Relaxed structures: Fd-3m C(100) on I-42m Zr3GeO8(001)

4 cells of C(100) on 1 of Zr3GeO8(001), with [01-1] along [100]; the film is strained by −0.5% and −0.5% in the plane and +0.1% along its normal. The learned potential PET-MAD placed the film on the substrate, for up to three pairs of terminations. DFT then relaxed up to 6 Å on each side of the interface, with the rest of the substrate held and the rest of the film rigid, and the same atoms of each slab alone.

The interface (C64Ge4H8O32Zr12), relaxed in r2SCAN+rVV10:
120
Lattice="5.0088 0 0 0 5.0088 0 0 0 50.4" pbc="T T F"
O 1.334 1.342 7.415
O 3.663 3.671 7.414
Ge 2.499 2.505 8.12
Zr 5.003 0.002 8.351
O 3.58 1.425 9.082
O 1.418 3.585 9.083
O 0.961 0.966 10.017
O 4.038 4.044 10.016
Zr 2.501 0.003 10.907
Zr 5.007 2.507 10.906
O 3.478 1.532 11.837
O 1.53 3.48 11.836
O 1.069 1.069 12.599
O 3.94 3.94 12.599
Ge 0 0 13.536
Zr 2.504 2.504 13.536
O 3.94 1.069 14.473
O 1.069 3.94 14.473
O 1.519 1.519 15.198
O 3.49 3.49 15.198
Zr 2.504 0 16.15
Zr 0 2.504 16.15
O 4.023 0.986 17.101
O 0.986 4.023 17.101
O 1.435 1.435 17.826
O 3.573 3.573 17.826
Zr 0 0 18.763
Ge 2.504 2.504 18.763
O 3.573 1.435 19.7
O 1.435 3.573 19.7
O 0.986 0.986 20.425
O 4.023 4.023 20.425
Zr 2.504 0 21.377
Zr 0 2.504 21.377
O 3.482 1.527 22.32
O 1.514 3.495 22.345
O 1.061 1.058 23.042
O 3.949 3.948 23.039
Ge 5.005 0.001 23.989
Zr 2.511 2.503 23.986
O 3.937 1.079 24.908
O 1.037 3.964 24.991
O 1.521 1.495 25.588
O 3.506 3.498 25.591
Zr 4.974 2.518 26.493
Zr 2.446 0.028 26.56
O 4.299 0.644 27.386
O 1.64 3.388 27.506
C 1.853 1.058 28.654
C 4.367 2.702 28.712
C 4.347 1.085 28.769
C 1.822 2.719 28.758
C 0.608 0.7 29.523
C 3.084 0.724 29.542
C 3.103 3.062 29.525
C 0.583 3.037 29.579
C 0.594 4.38 30.362
C 3.095 4.392 30.354
C 0.594 1.867 30.535
C 3.089 1.887 30.524
C 1.845 4.384 31.288
C 4.347 4.391 31.286
C 1.843 1.874 31.384
C 4.346 1.878 31.379
C 1.845 0.617 32.23
C 4.344 0.622 32.229
C 1.843 3.137 32.227
C 4.347 3.14 32.224
C 0.59 0.628 33.117
C 3.095 0.628 33.117
C 0.59 3.132 33.117
C 3.095 3.132 33.117
C 0.591 1.88 34.009
C 3.095 1.88 34.009
C 0.591 4.384 34.009
C 3.095 4.384 34.009
C 1.843 1.88 34.9
C 4.347 1.88 34.9
C 1.843 4.384 34.9
C 4.347 4.384 34.9
C 1.843 0.628 35.791
C 4.347 0.628 35.791
C 1.843 3.132 35.791
C 4.347 3.132 35.791
C 0.59 0.628 36.682
C 3.095 0.628 36.682
C 0.59 3.132 36.682
C 3.095 3.132 36.682
C 0.591 1.88 37.573
C 3.095 1.88 37.573
C 0.591 4.384 37.573
C 3.095 4.384 37.573
C 1.843 1.879 38.459
C 4.348 1.879 38.459
C 1.843 4.384 38.459
C 4.348 4.384 38.459
C 1.844 0.627 39.349
C 4.348 0.627 39.349
C 1.844 3.132 39.349
C 4.348 3.132 39.349
C 0.591 0.625 40.233
C 3.096 0.625 40.233
C 0.591 3.129 40.233
C 3.096 3.129 40.233
C 0.592 1.875 41.133
C 3.096 1.875 41.133
C 0.592 4.38 41.133
C 3.096 4.38 41.133
C 1.844 2.029 41.969
C 4.349 2.029 41.969
C 1.844 4.533 41.969
C 4.349 4.533 41.969
H 1.838 0.533 42.213
H 4.342 0.533 42.213
H 1.838 3.038 42.213
H 4.342 3.038 42.213
H 1.851 1.642 42.989
H 4.356 1.642 42.989
H 1.851 4.146 42.989
H 4.356 4.146 42.989
